Relaxed structures from a DFT study of Si on Hf's site next to Sn on Hf's site in HfO2 (P21/c)

They can include metastable forms, forms that only their symmetry keeps from distorting, and reference structures, such as a clean host or a free molecule. Many lattices were held, and may come from another functional. Learned potentials proposed many of the starting structures, and made any amorphous part.

A supercell with the defect (46 Hf, 96 O, 1 Si and 1 Sn atoms, charge -2), relaxed in r2SCAN:
144
Lattice="-4.2489 10.3633 -5.2169 4.2489 10.3633 5.2169 11.0918 -5.1816 -5.2374" pbc="T T T"
O 6.705 9.078 -7.753
O 5.655 6.777 -7.747
O 6.472 3.692 -7.613
O 7.92 5.962 -7.644
O 8.446 0.831 -7.044
O 3.232 5.963 -6.969
O 8.508 11.265 -7.03
Hf 5.084 4.998 -6.769
Hf 5.096 10.143 -6.768
Hf 7.205 7.513 -6.422
Hf 7.263 2.327 -6.294
Hf 2.194 7.561 -6.314
O 9.029 8.552 -6.137
O 8.951 -1.665 -6.035
O 9 3.273 -6.026
O 3.893 3.474 -6.007
O -1.169 8.643 -6.044
O 3.901 8.645 -6.026
O 10.734 -3.724 -5.465
O 0.629 11.618 -5.364
O 5.779 11.625 -5.359
O 10.874 11.749 -5.351
O 5.694 1.224 -5.34
O 10.847 1.242 -5.342
O 0.617 6.448 -5.326
O 5.731 6.414 -5.268
O 11.044 6.629 -5.166
O 6.22 3.911 -5.066
O 1.127 9.119 -5.143
O 6.225 9.083 -5.149
O 8.118 6.755 -4.619
O -2.141 11.841 -4.564
O 8.018 1.695 -4.371
O 2.924 6.918 -4.401
O 2.96 12.064 -4.441
O 8.074 12.121 -4.393
Hf 9.765 7.952 -4.199
Hf 9.75 -2.394 -4.143
Hf 4.653 2.814 -4.138
Hf 9.768 2.789 -4.14
Hf -0.394 7.976 -4.134
Hf 4.653 7.988 -4.136
Hf -0.441 13.173 -4.145
Hf 4.65 13.165 -4.146
Hf 9.795 13.223 -4.074
Si -2.869 10.495 -3.9
Hf 6.863 0.196 -3.709
Hf 11.984 0.22 -3.732
Hf 1.756 5.409 -3.686
Hf 6.871 5.384 -3.706
Hf 12.006 5.409 -3.713
Hf 1.748 10.572 -3.685
Hf 6.878 10.582 -3.728
Hf 11.987 10.596 -3.723
Hf 6.848 15.775 -3.699
O -1.64 9.481 -3.545
O 8.553 9.453 -3.464
O 8.591 -0.852 -3.42
O 3.458 4.301 -3.398
O 8.592 4.286 -3.413
O 3.503 9.503 -3.419
O 3.465 14.665 -3.416
O 8.55 14.709 -3.432
O 10.39 11.613 -2.769
O 5.314 11.689 -2.753
O 0.338 11.836 -2.793
O 5.314 1.334 -2.738
O 10.439 1.343 -2.727
O 0.164 6.492 -2.716
O 5.288 6.514 -2.71
O 10.378 6.491 -2.714
O 5.256 16.891 -2.737
O 0.749 8.976 -2.575
O 5.792 -1.342 -2.522
O 0.672 3.853 -2.511
O 5.773 3.852 -2.477
O 10.924 3.86 -2.452
O 5.806 9.025 -2.51
O 10.885 8.996 -2.547
O 5.766 14.195 -2.513
O 0.684 14.279 -2.486
O 2.533 0.901 -1.867
O 7.631 6.087 -1.857
O 7.619 0.857 -1.799
O 2.49 6.068 -1.8
O 12.73 6.085 -1.832
O 2.546 11.244 -1.816
O 7.623 11.228 -1.838
O 2.522 16.439 -1.824
Hf 9.332 10.123 -1.568
Hf 4.231 -0.207 -1.547
Hf -0.913 4.959 -1.514
Hf 4.191 4.965 -1.515
Hf 9.346 4.966 -1.536
Hf 4.23 10.145 -1.528
Sn -1.147 10.233 -1.452
Hf -0.896 15.332 -1.52
Hf 4.249 15.335 -1.535
Hf 1.287 2.375 -1.126
Hf 6.448 2.359 -1.099
Hf 11.605 2.406 -1.08
Hf 6.423 7.545 -1.096
Hf 1.289 7.608 -1.082
Hf 11.526 7.566 -1.11
Hf 1.362 12.741 -1.098
Hf 6.461 12.739 -1.109
Hf 1.386 17.911 -1.096
O 3.013 3.46 -0.784
O 8.145 3.477 -0.808
O 13.377 3.509 -0.76
O 8.135 8.643 -0.826
O 3.047 8.653 -0.793
O 3.048 13.871 -0.803
O 4.869 6.418 -0.111
O 9.943 6.436 -0.124
O 4.91 11.621 -0.145
O 0.264 3.945 0.1
O 5.344 3.905 0.125
O 10.473 3.927 0.113
O 5.355 9.09 0.13
O 10.452 9.1 0.079
O 5.38 14.304 0.094
O 0.2 14.39 0.09
O 0.321 9.027 0.245
O 0.387 19.851 0.352
O 2.104 6.88 0.807
O 7.18 6.89 0.783
O 12.229 6.924 0.782
O 2.232 12.002 0.769
O 7.197 12.071 0.779
O 2.102 17.266 0.799
Hf 3.772 8.004 1.113
Hf 8.895 7.984 1.061
Hf 3.811 13.184 1.066
Hf 5.994 5.394 1.517
Hf 6.02 10.583 1.505
O 2.602 4.272 1.804
O 7.724 9.482 1.785
O 2.599 14.653 1.799
O 2.645 9.501 1.854
O 4.449 6.53 2.496
O 4.474 11.701 2.466
O 4.937 9.054 2.809
Hf 3.375 10.24 3.742
